Relaxed structures from a DFT study of Zn at the (11-22)[1-100] symmetric tilt grain boundary in hcp Ru

They can include metastable forms and reference structures, such as a clean host or a free molecule. Learned potentials proposed many of the starting structures, and made any amorphous part.

A periodic cell (Ru175Zn), relaxed in r2SCAN with the first 24 atoms held:
176
Lattice="9.3673 5.0477 0 0 10.0955 0 0 0 25.3809" pbc="T T T"
Ru 0.763 2.331 0
Ru 1.579 4.855 0
Ru 6.263 4.855 0
Ru 0.763 7.378 0
Ru 5.446 7.378 0
Ru 1.579 9.902 0
Ru 6.263 9.902 0
Ru 5.446 12.426 0
Ru 3.11 3.063 1.249
Ru 3.916 5.587 1.249
Ru 8.599 5.587 1.249
Ru 3.11 8.111 1.249
Ru 7.793 8.111 1.249
Ru 3.916 10.635 1.249
Ru 8.599 10.635 1.249
Ru 7.793 13.159 1.249
Ru 3.11 3.063 24.132
Ru 3.916 5.587 24.132
Ru 8.599 5.587 24.132
Ru 3.11 8.111 24.132
Ru 7.793 8.111 24.132
Ru 3.916 10.635 24.132
Ru 8.599 10.635 24.132
Ru 7.793 13.159 24.132
Ru 1.579 1.25 2.322
Ru 0.763 3.774 2.324
Ru 5.447 3.773 2.325
Ru 1.581 6.296 2.322
Ru 6.264 6.297 2.323
Ru 0.763 8.82 2.325
Ru 5.446 8.82 2.325
Ru 6.263 11.345 2.322
Ru 3.119 4.498 3.507
Ru 7.802 4.497 3.505
Ru 3.906 7.021 3.507
Ru 8.592 7.02 3.503
Ru 3.119 9.544 3.507
Ru 7.803 9.545 3.507
Ru 3.907 12.068 3.504
Ru 8.59 12.07 3.506
Ru 1.562 2.69 4.624
Ru 0.783 5.22 4.622
Ru 5.465 5.219 4.624
Ru 1.562 7.744 4.62
Ru 6.243 7.74 4.624
Ru 0.785 10.267 4.625
Ru 5.467 10.266 4.624
Ru 6.247 12.789 4.625
Ru 3.906 3.431 5.787
Ru 3.123 5.951 5.79
Ru 7.806 5.955 5.785
Ru 3.906 8.479 5.778
Ru 8.59 8.48 5.785
Ru 3.123 11.008 5.782
Ru 7.805 11.005 5.784
Ru 8.591 13.529 5.779
Ru 0.777 1.624 6.9
Ru 1.562 4.145 6.901
Ru 6.248 4.14 6.905
Ru 0.781 6.67 6.91
Ru 5.467 6.668 6.91
Ru 1.562 9.192 6.925
Ru 6.25 9.19 6.906
Ru 5.465 11.717 6.908
Ru 3.125 2.355 8.07
Ru 3.907 4.881 8.062
Ru 8.59 4.881 8.068
Ru 3.129 7.408 8.066
Ru 7.809 7.406 8.061
Ru 3.904 9.93 8.065
Ru 8.585 9.93 8.059
Ru 7.808 12.445 8.07
Ru 0.781 3.099 9.179
Ru 5.465 3.083 9.19
Ru 1.57 5.597 9.19
Ru 6.271 5.602 9.194
Ru 0.779 8.125 9.19
Ru 5.465 8.126 9.188
Ru 1.577 10.639 9.158
Ru 6.24 10.649 9.201
Ru 3.113 3.836 10.35
Ru 8.573 6.303 10.349
Ru 3.935 11.368 10.34
Ru 3.924 6.325 10.363
Ru 3.109 8.841 10.374
Ru 7.798 8.839 10.369
Ru 8.609 11.365 10.371
Ru 7.793 13.885 10.368
Zn 1.571 1.982 11.417
Ru 0.757 4.53 11.424
Ru 5.455 4.512 11.449
Ru 1.575 7.037 11.441
Ru 6.264 7.038 11.447
Ru 5.45 9.551 11.445
Ru 6.256 12.078 11.445
Ru 0.794 9.547 11.469
Ru 3.93 2.708 12.71
Ru 3.105 5.237 12.678
Ru 7.786 5.232 12.689
Ru 8.619 7.747 12.703
Ru 3.922 7.754 12.7
Ru 3.118 10.279 12.697
Ru 7.785 10.281 12.698
Ru 8.6 12.807 12.695
Ru 0.769 4.505 13.935
Ru 5.46 4.505 13.94
Ru 1.576 7.028 13.943
Ru 6.267 7.033 13.938
Ru 0.767 9.54 13.943
Ru 5.446 9.551 13.94
Ru 6.259 12.079 13.944
Ru 1.568 1.98 13.957
Ru 3.106 3.794 15.013
Ru 3.923 6.315 15.015
Ru 8.604 6.318 15.014
Ru 3.108 8.833 15.021
Ru 7.787 8.85 15.02
Ru 3.921 11.368 15.014
Ru 8.606 11.364 15.015
Ru 7.788 13.888 15.022
Ru 0.779 3.076 16.192
Ru 5.458 3.073 16.198
Ru 1.567 5.596 16.197
Ru 6.249 5.595 16.198
Ru 0.779 8.12 16.198
Ru 5.459 8.119 16.196
Ru 6.249 10.643 16.198
Ru 1.567 10.651 16.183
Ru 3.123 2.355 17.314
Ru 3.903 4.876 17.314
Ru 8.587 4.877 17.317
Ru 3.123 7.402 17.313
Ru 7.806 7.398 17.316
Ru 3.903 9.926 17.318
Ru 8.589 9.914 17.308
Ru 7.807 12.45 17.316
Ru 0.781 1.614 18.471
Ru 1.562 4.139 18.477
Ru 6.247 4.139 18.477
Ru 0.78 6.663 18.475
Ru 5.463 6.663 18.475
Ru 1.564 9.189 18.478
Ru 6.246 9.186 18.476
Ru 5.464 11.71 18.475
Ru 3.906 3.428 19.597
Ru 3.122 5.952 19.598
Ru 7.806 5.952 19.597
Ru 3.906 8.475 19.596
Ru 8.589 8.475 19.598
Ru 3.122 11 19.598
Ru 7.806 10.998 19.596
Ru 8.589 13.522 19.596
Ru 1.562 2.69 20.759
Ru 0.781 5.214 20.757
Ru 5.465 5.214 20.758
Ru 1.562 7.738 20.76
Ru 6.246 7.738 20.759
Ru 0.781 10.261 20.757
Ru 5.464 10.262 20.758
Ru 6.247 12.785 20.76
Ru 3.12 4.496 21.875
Ru 7.803 4.496 21.875
Ru 3.908 7.019 21.877
Ru 8.592 7.019 21.876
Ru 3.12 9.544 21.876
Ru 7.803 9.544 21.876
Ru 3.908 12.067 21.876
Ru 8.592 12.066 21.876
Ru 1.58 1.25 23.057
Ru 0.762 3.772 23.056
Ru 5.446 3.772 23.056
Ru 1.58 6.298 23.057
Ru 6.264 6.298 23.057
Ru 0.762 8.82 23.056
Ru 5.446 8.819 23.056
Ru 6.264 11.345 23.058

A periodic cell (Ru175Zn), relaxed in r2SCAN with the first 24 atoms held:
176
Lattice="9.3673 5.0477 0 0 10.0955 0 0 0 25.3809" pbc="T T T"
Ru 0.763 2.331 0
Ru 1.579 4.855 0
Ru 6.263 4.855 0
Ru 0.763 7.378 0
Ru 5.446 7.378 0
Ru 1.579 9.902 0
Ru 6.263 9.902 0
Ru 5.446 12.426 0
Ru 3.11 3.063 1.249
Ru 3.916 5.587 1.249
Ru 8.599 5.587 1.249
Ru 3.11 8.111 1.249
Ru 7.793 8.111 1.249
Ru 3.916 10.635 1.249
Ru 8.599 10.635 1.249
Ru 7.793 13.159 1.249
Ru 3.11 3.063 24.132
Ru 3.916 5.587 24.132
Ru 8.599 5.587 24.132
Ru 3.11 8.111 24.132
Ru 7.793 8.111 24.132
Ru 3.916 10.635 24.132
Ru 8.599 10.635 24.132
Ru 7.793 13.159 24.132
Ru 1.578 1.251 2.322
Ru 0.761 3.766 2.326
Ru 5.448 3.771 2.325
Ru 1.579 6.297 2.319
Ru 6.261 6.297 2.321
Ru 0.762 8.824 2.321
Ru 5.444 8.819 2.326
Ru 6.264 11.345 2.321
Ru 3.12 4.496 3.507
Ru 7.804 4.498 3.503
Ru 3.908 7.019 3.504
Ru 8.591 7.021 3.502
Ru 3.118 9.545 3.503
Ru 7.802 9.544 3.509
Ru 3.907 12.065 3.505
Ru 8.588 12.06 3.51
Ru 1.561 2.697 4.618
Ru 0.781 5.22 4.616
Ru 5.464 5.217 4.624
Ru 1.561 7.741 4.623
Ru 6.247 7.739 4.622
Ru 0.783 10.264 4.645
Ru 5.465 10.262 4.623
Ru 6.244 12.789 4.623
Ru 3.907 3.43 5.78
Ru 3.127 5.958 5.777
Ru 7.809 5.956 5.782
Ru 3.907 8.467 5.786
Ru 8.59 8.477 5.788
Ru 3.12 11.005 5.784
Ru 7.8 11.003 5.78
Ru 8.587 13.522 5.783
Ru 0.776 1.606 6.891
Ru 6.247 4.14 6.906
Ru 1.567 4.17 6.884
Ru 0.782 6.655 6.915
Ru 5.48 6.666 6.919
Ru 1.564 9.185 6.908
Ru 6.245 9.192 6.906
Ru 5.446 11.714 6.915
Ru 8.588 9.949 8.047
Ru 3.144 2.346 8.063
Ru 3.902 4.872 8.066
Ru 8.589 4.871 8.074
Ru 3.127 7.407 8.064
Ru 7.792 7.392 8.052
Ru 3.905 9.916 8.068
Ru 7.806 12.455 8.066
Zn 0.763 3.064 9.155
Ru 5.464 3.07 9.188
Ru 1.57 5.621 9.169
Ru 6.251 5.592 9.187
Ru 0.777 8.117 9.188
Ru 5.464 8.116 9.188
Ru 1.569 10.612 9.208
Ru 6.249 10.64 9.185
Ru 3.119 3.789 10.364
Ru 3.918 6.319 10.363
Ru 8.601 6.283 10.384
Ru 3.106 8.835 10.374
Ru 7.772 8.848 10.378
Ru 3.926 11.365 10.37
Ru 8.613 11.364 10.365
Ru 7.789 13.879 10.374
Ru 1.571 1.989 11.439
Ru 0.765 4.469 11.445
Ru 5.426 4.499 11.435
Ru 1.572 7.018 11.447
Ru 6.253 7.018 11.445
Ru 5.472 9.541 11.436
Ru 0.769 9.555 11.447
Ru 6.261 12.069 11.444
Ru 3.932 2.709 12.704
Ru 3.112 5.232 12.698
Ru 7.787 5.233 12.694
Ru 3.923 7.765 12.69
Ru 8.603 7.752 12.696
Ru 3.102 10.289 12.694
Ru 7.787 10.28 12.696
Ru 8.606 12.803 12.698
Ru 1.576 1.981 13.933
Ru 0.769 4.511 13.927
Ru 5.459 4.504 13.938
Ru 1.577 7.03 13.939
Ru 6.258 7.03 13.94
Ru 0.774 9.552 13.945
Ru 5.451 9.554 13.939
Ru 6.265 12.076 13.942
Ru 3.107 3.795 15.016
Ru 3.924 6.317 15.018
Ru 8.605 6.32 15.018
Ru 3.106 8.841 15.015
Ru 7.791 8.841 15.017
Ru 3.923 11.366 15.016
Ru 8.608 11.368 15.02
Ru 7.793 13.889 15.015
Ru 0.78 3.072 16.186
Ru 5.462 3.074 16.195
Ru 1.567 5.597 16.197
Ru 6.251 5.596 16.197
Ru 0.779 8.119 16.196
Ru 5.462 8.121 16.196
Ru 1.567 10.644 16.201
Ru 6.25 10.643 16.197
Ru 3.125 2.353 17.313
Ru 3.905 4.877 17.314
Ru 8.589 4.876 17.316
Ru 3.125 7.403 17.315
Ru 7.809 7.401 17.313
Ru 3.905 9.925 17.314
Ru 8.589 9.925 17.315
Ru 7.807 12.449 17.316
Ru 0.78 1.616 18.474
Ru 1.563 4.139 18.473
Ru 6.247 4.139 18.476
Ru 0.781 6.663 18.476
Ru 5.465 6.664 18.474
Ru 1.563 9.187 18.475
Ru 6.248 9.187 18.476
Ru 5.464 11.712 18.475
Ru 3.906 3.428 19.597
Ru 3.123 5.952 19.596
Ru 7.807 5.953 19.598
Ru 3.906 8.475 19.598
Ru 8.59 8.476 19.597
Ru 3.123 11 19.597
Ru 7.806 11 19.596
Ru 8.59 13.523 19.597
Ru 1.563 2.691 20.759
Ru 0.782 5.215 20.758
Ru 5.465 5.214 20.758
Ru 1.563 7.738 20.76
Ru 6.246 7.738 20.759
Ru 0.782 10.263 20.757
Ru 5.465 10.262 20.758
Ru 6.246 12.786 20.759
Ru 3.119 4.496 21.875
Ru 7.803 4.496 21.874
Ru 3.908 7.019 21.876
Ru 8.593 7.019 21.877
Ru 3.119 9.544 21.875
Ru 7.803 9.544 21.875
Ru 3.909 12.067 21.876
Ru 8.592 12.067 21.876
Ru 1.58 1.25 23.056
Ru 0.762 3.772 23.056
Ru 5.446 3.772 23.056
Ru 1.579 6.298 23.058
Ru 6.264 6.298 23.057
Ru 0.762 8.821 23.055
Ru 5.446 8.82 23.055
Ru 6.263 11.345 23.057

A periodic cell (Ru175Zn), relaxed in r2SCAN with the first 24 atoms held:
176
Lattice="9.3673 5.0477 0 0 10.0955 0 0 0 25.3809" pbc="T T T"
Ru 0.763 2.331 0
Ru 1.579 4.855 0
Ru 6.263 4.855 0
Ru 0.763 7.378 0
Ru 5.446 7.378 0
Ru 1.579 9.902 0
Ru 6.263 9.902 0
Ru 5.446 12.426 0
Ru 3.11 3.063 1.249
Ru 3.916 5.587 1.249
Ru 8.599 5.587 1.249
Ru 3.11 8.111 1.249
Ru 7.793 8.111 1.249
Ru 3.916 10.635 1.249
Ru 8.599 10.635 1.249
Ru 7.793 13.159 1.249
Ru 3.11 3.063 24.132
Ru 3.916 5.587 24.132
Ru 8.599 5.587 24.132
Ru 3.11 8.111 24.132
Ru 7.793 8.111 24.132
Ru 3.916 10.635 24.132
Ru 8.599 10.635 24.132
Ru 7.793 13.159 24.132
Ru 1.579 1.251 2.322
Ru 0.763 3.772 2.326
Ru 5.447 3.774 2.325
Ru 1.579 6.3 2.323
Ru 6.262 6.299 2.326
Ru 0.763 8.821 2.325
Ru 5.445 8.819 2.326
Ru 6.263 11.344 2.321
Ru 3.118 4.499 3.503
Ru 7.801 4.497 3.506
Ru 3.908 7.023 3.502
Ru 8.589 7.02 3.504
Ru 3.12 9.546 3.506
Ru 7.803 9.545 3.506
Ru 3.908 12.063 3.506
Ru 8.592 12.067 3.505
Ru 1.561 2.693 4.624
Ru 0.782 5.22 4.622
Ru 5.466 5.212 4.63
Ru 1.562 7.743 4.621
Ru 6.243 7.741 4.619
Ru 0.782 10.265 4.623
Ru 5.467 10.271 4.62
Ru 6.246 12.788 4.627
Ru 3.906 3.434 5.776
Ru 3.123 5.958 5.788
Ru 7.807 5.958 5.784
Ru 3.906 8.48 5.801
Ru 8.592 8.48 5.782
Ru 3.121 11.008 5.777
Ru 7.806 11.005 5.784
Ru 8.591 13.525 5.782
Ru 0.781 1.621 6.905
Ru 1.562 4.147 6.9
Ru 6.251 4.142 6.904
Ru 0.779 6.657 6.911
Ru 5.466 6.665 6.907
Ru 1.565 9.191 6.904
Ru 6.247 9.191 6.903
Ru 5.464 11.713 6.909
Ru 3.909 9.92 8.045
Ru 3.126 2.381 8.053
Ru 3.905 4.87 8.076
Ru 8.604 4.882 8.069
Ru 3.126 7.403 8.067
Ru 7.811 7.403 8.065
Ru 8.574 9.929 8.075
Ru 7.809 12.456 8.068
Ru 0.785 3.074 9.184
Ru 5.462 3.098 9.172
Ru 1.567 5.605 9.184
Ru 6.254 5.602 9.184
Ru 0.78 8.124 9.186
Ru 5.464 8.116 9.185
Ru 1.56 10.643 9.178
Ru 6.254 10.64 9.179
Ru 3.101 3.822 10.35
Ru 3.925 6.319 10.367
Ru 8.607 6.325 10.363
Ru 3.12 8.822 10.397
Ru 7.794 8.846 10.365
Zn 3.915 11.37 10.374
Ru 8.606 11.371 10.367
Ru 7.794 13.892 10.367
Ru 1.56 1.974 11.447
Ru 0.772 4.511 11.443
Ru 5.451 4.508 11.441
Ru 1.576 7.038 11.447
Ru 6.271 7.031 11.447
Ru 5.468 9.511 11.436
Ru 0.771 9.556 11.438
Ru 6.291 12.093 11.461
Ru 3.914 2.709 12.718
Ru 3.11 5.235 12.688
Ru 7.793 5.234 12.697
Ru 3.928 7.768 12.689
Ru 8.629 7.751 12.68
Ru 3.106 10.263 12.722
Ru 7.79 10.278 12.697
Ru 8.593 12.799 12.677
Ru 1.585 1.979 13.942
Ru 0.771 4.507 13.942
Ru 5.459 4.506 13.943
Ru 1.57 7.023 13.938
Ru 6.261 7.032 13.941
Ru 0.761 9.548 13.942
Ru 5.446 9.551 13.94
Ru 6.253 12.075 13.949
Ru 3.116 3.789 15.004
Ru 3.926 6.321 15.022
Ru 8.605 6.317 15.019
Ru 3.103 8.845 15.011
Ru 7.794 8.838 15.012
Ru 3.925 11.364 15.022
Ru 8.61 11.365 15.022
Ru 7.789 13.891 15.015
Ru 0.777 3.07 16.194
Ru 5.463 3.073 16.202
Ru 1.569 5.592 16.196
Ru 6.252 5.596 16.198
Ru 0.778 8.119 16.197
Ru 5.461 8.118 16.198
Ru 1.564 10.642 16.198
Ru 6.251 10.639 16.2
Ru 3.123 2.351 17.314
Ru 3.904 4.878 17.315
Ru 8.589 4.875 17.315
Ru 3.123 7.398 17.315
Ru 7.807 7.401 17.315
Ru 3.904 9.924 17.318
Ru 8.589 9.926 17.316
Ru 7.807 12.446 17.315
Ru 0.78 1.615 18.475
Ru 1.563 4.139 18.475
Ru 6.249 4.139 18.477
Ru 0.78 6.662 18.476
Ru 5.464 6.664 18.476
Ru 1.563 9.185 18.475
Ru 6.247 9.186 18.476
Ru 5.463 11.712 18.477
Ru 3.906 3.428 19.598
Ru 3.123 5.951 19.597
Ru 7.807 5.952 19.597
Ru 3.905 8.475 19.597
Ru 8.59 8.474 19.599
Ru 3.123 10.999 19.597
Ru 7.806 10.999 19.597
Ru 8.589 13.523 19.598
Ru 1.563 2.69 20.759
Ru 0.782 5.213 20.758
Ru 5.465 5.214 20.759
Ru 1.562 7.737 20.76
Ru 6.247 7.737 20.759
Ru 0.781 10.262 20.758
Ru 5.465 10.262 20.759
Ru 6.246 12.785 20.76
Ru 3.12 4.495 21.875
Ru 7.803 4.496 21.875
Ru 3.908 7.019 21.877
Ru 8.592 7.02 21.877
Ru 3.12 9.543 21.875
Ru 7.803 9.544 21.875
Ru 3.908 12.066 21.877
Ru 8.592 12.066 21.876
Ru 1.58 1.249 23.058
Ru 0.762 3.772 23.056
Ru 5.447 3.772 23.057
Ru 1.581 6.297 23.057
Ru 6.263 6.298 23.058
Ru 0.763 8.82 23.056
Ru 5.446 8.819 23.056
Ru 6.264 11.344 23.058

A periodic cell (Ru175Zn), relaxed in r2SCAN with the first 24 atoms held:
176
Lattice="9.3673 5.0477 0 0 10.0955 0 0 0 25.3809" pbc="T T T"
Ru 0.763 2.331 0
Ru 1.579 4.855 0
Ru 6.263 4.855 0
Ru 0.763 7.378 0
Ru 5.446 7.378 0
Ru 1.579 9.902 0
Ru 6.263 9.902 0
Ru 5.446 12.426 0
Ru 3.11 3.063 1.249
Ru 3.916 5.587 1.249
Ru 8.599 5.587 1.249
Ru 3.11 8.111 1.249
Ru 7.793 8.111 1.249
Ru 3.916 10.635 1.249
Ru 8.599 10.635 1.249
Ru 7.793 13.159 1.249
Ru 3.11 3.063 24.132
Ru 3.916 5.587 24.132
Ru 8.599 5.587 24.132
Ru 3.11 8.111 24.132
Ru 7.793 8.111 24.132
Ru 3.916 10.635 24.132
Ru 8.599 10.635 24.132
Ru 7.793 13.159 24.132
Ru 1.579 1.249 2.323
Ru 0.762 3.771 2.325
Ru 5.446 3.771 2.326
Ru 1.579 6.297 2.321
Ru 6.264 6.296 2.322
Ru 0.762 8.818 2.325
Ru 5.447 8.82 2.326
Ru 6.263 11.345 2.323
Ru 3.119 4.496 3.506
Ru 7.803 4.496 3.507
Ru 3.907 7.019 3.505
Ru 8.591 7.019 3.505
Ru 3.118 9.544 3.507
Ru 7.802 9.543 3.506
Ru 3.907 12.067 3.504
Ru 8.59 12.066 3.505
Ru 1.562 2.691 4.623
Ru 0.782 5.217 4.624
Ru 5.466 5.218 4.625
Ru 1.562 7.741 4.624
Ru 6.245 7.741 4.625
Ru 0.782 10.265 4.625
Ru 5.466 10.263 4.627
Ru 6.245 12.786 4.623
Ru 3.906 3.427 5.785
Ru 3.122 5.956 5.783
Ru 7.805 5.955 5.785
Ru 3.906 8.478 5.78
Ru 8.589 8.478 5.784
Ru 3.124 11.003 5.785
Ru 7.806 11.002 5.784
Ru 8.591 13.524 5.784
Ru 0.779 1.616 6.908
Ru 1.563 4.141 6.906
Ru 6.246 4.14 6.911
Ru 0.781 6.667 6.907
Ru 5.464 6.66 6.911
Ru 1.564 9.19 6.906
Ru 6.246 9.187 6.906
Ru 5.465 11.716 6.907
Ru 3.125 2.357 8.066
Ru 3.905 4.876 8.064
Ru 8.586 4.875 8.066
Ru 3.125 7.402 8.068
Ru 7.81 7.403 8.07
Ru 3.903 9.932 8.082
Ru 8.591 9.923 8.066
Ru 7.807 12.451 8.066
Ru 0.779 3.078 9.186
Ru 5.465 3.075 9.196
Ru 1.566 5.597 9.182
Ru 6.252 5.597 9.185
Ru 0.78 8.114 9.185
Ru 5.462 8.118 9.187
Ru 1.569 10.648 9.184
Ru 6.249 10.647 9.183
Ru 3.924 11.356 10.348
Ru 3.103 3.815 10.364
Ru 3.922 6.307 10.376
Ru 8.623 6.327 10.371
Ru 3.11 8.836 10.364
Ru 7.793 8.847 10.368
Ru 8.597 11.374 10.377
Ru 7.795 13.9 10.37
Ru 0.772 4.51 11.44
Ru 5.461 4.517 11.435
Ru 1.576 7.033 11.437
Ru 6.262 7.03 11.436
Ru 0.774 9.549 11.441
Ru 5.453 9.548 11.443
Ru 6.283 12.07 11.435
Ru 1.546 1.972 11.454
Zn 3.939 2.654 12.691
Ru 7.804 5.24 12.691
Ru 3.111 5.254 12.691
Ru 3.917 7.757 12.692
Ru 8.6 7.769 12.692
Ru 3.11 10.253 12.691
Ru 7.795 10.284 12.692
Ru 8.62 12.81 12.692
Ru 1.549 1.974 13.928
Ru 0.772 4.51 13.941
Ru 5.461 4.517 13.946
Ru 1.578 7.035 13.944
Ru 6.265 7.032 13.946
Ru 0.774 9.549 13.941
Ru 5.453 9.548 13.938
Ru 6.284 12.071 13.948
Ru 3.104 3.815 15.02
Ru 3.923 6.305 15.005
Ru 8.624 6.327 15.012
Ru 3.11 8.835 15.02
Ru 7.793 8.847 15.016
Ru 3.924 11.355 15.034
Ru 8.598 11.373 15.005
Ru 7.795 13.899 15.014
Ru 0.779 3.078 16.197
Ru 5.463 3.075 16.187
Ru 1.566 5.597 16.2
Ru 6.252 5.597 16.195
Ru 0.779 8.113 16.198
Ru 5.461 8.118 16.195
Ru 1.57 10.648 16.198
Ru 6.249 10.647 16.2
Ru 3.124 2.358 17.315
Ru 3.906 4.877 17.318
Ru 8.588 4.877 17.315
Ru 3.126 7.402 17.313
Ru 7.81 7.404 17.311
Ru 3.904 9.933 17.299
Ru 8.592 9.925 17.315
Ru 7.807 12.452 17.315
Ru 0.779 1.617 18.475
Ru 1.564 4.143 18.477
Ru 6.246 4.141 18.471
Ru 0.781 6.668 18.476
Ru 5.463 6.66 18.471
Ru 1.564 9.191 18.476
Ru 6.246 9.189 18.475
Ru 5.464 11.717 18.476
Ru 3.906 3.428 19.595
Ru 3.123 5.955 19.599
Ru 7.806 5.954 19.597
Ru 3.907 8.479 19.601
Ru 8.589 8.477 19.597
Ru 3.125 11.003 19.596
Ru 7.806 11.001 19.597
Ru 8.591 13.524 19.596
Ru 1.563 2.691 20.76
Ru 0.782 5.216 20.759
Ru 5.466 5.216 20.757
Ru 1.563 7.741 20.758
Ru 6.246 7.74 20.757
Ru 0.781 10.264 20.758
Ru 5.466 10.262 20.755
Ru 6.246 12.787 20.759
Ru 3.119 4.497 21.875
Ru 7.803 4.497 21.874
Ru 3.908 7.019 21.876
Ru 8.592 7.02 21.876
Ru 3.12 9.544 21.874
Ru 7.803 9.545 21.875
Ru 3.909 12.067 21.876
Ru 8.592 12.068 21.876
Ru 1.58 1.25 23.057
Ru 0.763 3.773 23.056
Ru 5.446 3.771 23.055
Ru 1.58 6.298 23.058
Ru 6.263 6.298 23.058
Ru 0.762 8.82 23.056
Ru 5.446 8.821 23.056
Ru 6.263 11.347 23.056

A slab (Ru176Zn, net moment 0.1 μB), relaxed in r2SCAN with the first 24 atoms held:
177
Lattice="9.3673 5.0477 0 0 10.0955 0 0 0 36.82" pbc="T T F"
Ru 3.11 3.058 16.586
Ru 3.917 5.582 16.586
Ru 8.601 5.582 16.586
Ru 3.11 8.106 16.586
Ru 7.793 8.106 16.586
Ru 3.917 10.629 16.586
Ru 8.601 10.63 16.586
Ru 7.793 13.153 16.586
Ru 0.765 2.327 17.836
Ru 1.579 4.851 17.836
Ru 6.262 4.851 17.836
Ru 0.765 7.375 17.836
Ru 5.448 7.375 17.836
Ru 1.579 9.899 17.836
Ru 6.262 9.899 17.836
Ru 5.448 12.423 17.836
Ru 3.112 3.066 19.086
Ru 3.915 5.59 19.086
Ru 8.599 5.59 19.086
Ru 3.112 8.114 19.086
Ru 7.795 8.114 19.086
Ru 3.915 10.637 19.086
Ru 8.599 10.637 19.086
Ru 7.795 13.161 19.086
Zn 3.967 2.675 5.366
Ru 1.55 1.98 6.478
Ru 0.787 4.508 6.482
Ru 5.492 4.551 6.465
Ru 1.534 7.044 6.494
Ru 6.234 7.033 6.501
Ru 5.496 9.544 6.493
Ru 0.798 9.562 6.496
Ru 6.239 12.08 6.478
Ru 3.118 3.842 7.493
Ru 3.893 6.328 7.474
Ru 8.566 6.332 7.469
Ru 3.137 8.837 7.478
Ru 7.826 8.858 7.474
Ru 3.883 11.338 7.484
Ru 8.575 11.378 7.471
Ru 7.82 13.904 7.465
Ru 0.763 3.061 8.635
Ru 5.453 3.056 8.629
Ru 1.571 5.588 8.643
Ru 0.759 8.103 8.646
Ru 5.449 8.102 8.647
Ru 1.58 10.628 8.645
Ru 6.261 10.624 8.641
Ru 6.27 5.592 8.664
Ru 3.135 2.366 9.762
Ru 3.903 4.884 9.771
Ru 8.579 4.882 9.76
Ru 3.13 7.407 9.762
Ru 7.814 7.406 9.763
Ru 3.895 9.933 9.764
Ru 8.582 9.928 9.762
Ru 7.811 12.455 9.757
Ru 0.78 1.607 10.928
Ru 1.563 4.129 10.927
Ru 6.246 4.129 10.926
Ru 0.779 6.656 10.931
Ru 5.463 6.656 10.934
Ru 1.564 9.179 10.932
Ru 6.248 9.183 10.934
Ru 5.461 11.704 10.923
Ru 3.906 3.427 12.054
Ru 3.121 5.952 12.054
Ru 7.807 5.951 12.052
Ru 3.906 8.475 12.057
Ru 8.589 8.475 12.053
Ru 3.121 10.999 12.054
Ru 7.808 11 12.052
Ru 8.589 13.522 12.05
Ru 1.56 2.684 13.21
Ru 0.782 5.208 13.209
Ru 5.466 5.208 13.21
Ru 1.561 7.732 13.211
Ru 6.246 7.732 13.211
Ru 0.782 10.256 13.209
Ru 5.466 10.256 13.211
Ru 6.245 12.778 13.208
Ru 3.119 4.49 14.332
Ru 7.802 4.489 14.331
Ru 3.91 7.013 14.334
Ru 8.593 7.013 14.333
Ru 3.119 9.538 14.331
Ru 7.803 9.539 14.332
Ru 3.909 12.059 14.332
Ru 8.593 12.061 14.333
Ru 1.579 1.245 15.513
Ru 0.765 3.768 15.512
Ru 5.448 3.768 15.51
Ru 1.579 6.293 15.514
Ru 6.264 6.293 15.515
Ru 0.764 8.816 15.512
Ru 5.449 8.816 15.511
Ru 6.263 11.341 15.513
Ru 1.581 1.254 20.162
Ru 0.763 3.777 20.164
Ru 5.446 3.777 20.164
Ru 1.581 6.302 20.163
Ru 6.264 6.302 20.163
Ru 0.762 8.825 20.164
Ru 5.446 8.825 20.164
Ru 6.264 11.349 20.162
Ru 3.121 4.498 21.344
Ru 7.805 4.498 21.344
Ru 3.908 7.021 21.343
Ru 8.592 7.021 21.342
Ru 3.121 9.546 21.344
Ru 7.805 9.545 21.344
Ru 3.908 12.069 21.343
Ru 8.592 12.069 21.343
Ru 1.563 2.693 22.461
Ru 0.782 5.217 22.462
Ru 5.466 5.217 22.462
Ru 1.563 7.74 22.461
Ru 6.247 7.741 22.461
Ru 0.782 10.265 22.462
Ru 5.466 10.265 22.462
Ru 6.247 12.788 22.461
Ru 3.906 3.427 23.619
Ru 3.122 5.951 23.62
Ru 7.806 5.951 23.62
Ru 3.906 8.475 23.618
Ru 8.59 8.475 23.619
Ru 3.122 10.999 23.62
Ru 7.806 10.999 23.62
Ru 8.59 13.523 23.618
Ru 0.784 1.631 24.754
Ru 1.56 4.155 24.753
Ru 6.243 4.155 24.753
Ru 0.784 6.679 24.754
Ru 5.467 6.679 24.754
Ru 1.56 9.203 24.753
Ru 6.243 9.203 24.753
Ru 5.467 11.727 24.754
Ru 3.12 2.345 25.89
Ru 3.908 4.868 25.89
Ru 8.592 4.868 25.89
Ru 3.12 7.393 25.89
Ru 7.804 7.393 25.89
Ru 3.908 9.916 25.89
Ru 8.592 9.916 25.89
Ru 7.804 12.44 25.89
Ru 0.791 3.091 27.05
Ru 5.474 3.092 27.05
Ru 1.554 5.615 27.052
Ru 6.238 5.615 27.052
Ru 0.791 8.139 27.05
Ru 5.474 8.139 27.05
Ru 1.554 10.663 27.052
Ru 6.238 10.663 27.052
Ru 3.105 3.794 28.171
Ru 3.923 6.319 28.172
Ru 8.606 6.319 28.172
Ru 3.105 8.842 28.171
Ru 7.789 8.842 28.171
Ru 3.923 11.367 28.172
Ru 8.607 11.367 28.172
Ru 7.789 13.89 28.171
Ru 1.545 2.014 29.343
Ru 0.8 4.538 29.342
Ru 5.484 4.538 29.342
Ru 1.546 7.061 29.343
Ru 6.229 7.061 29.343
Ru 0.8 9.586 29.342
Ru 5.484 9.586 29.342
Ru 6.229 12.109 29.343
Ru 3.881 2.729 30.319
Ru 3.148 5.249 30.32
Ru 7.832 5.249 30.32
Ru 3.88 7.777 30.319
Ru 8.564 7.777 30.319
Ru 3.148 10.297 30.32
Ru 7.832 10.297 30.32
Ru 8.564 12.825 30.319
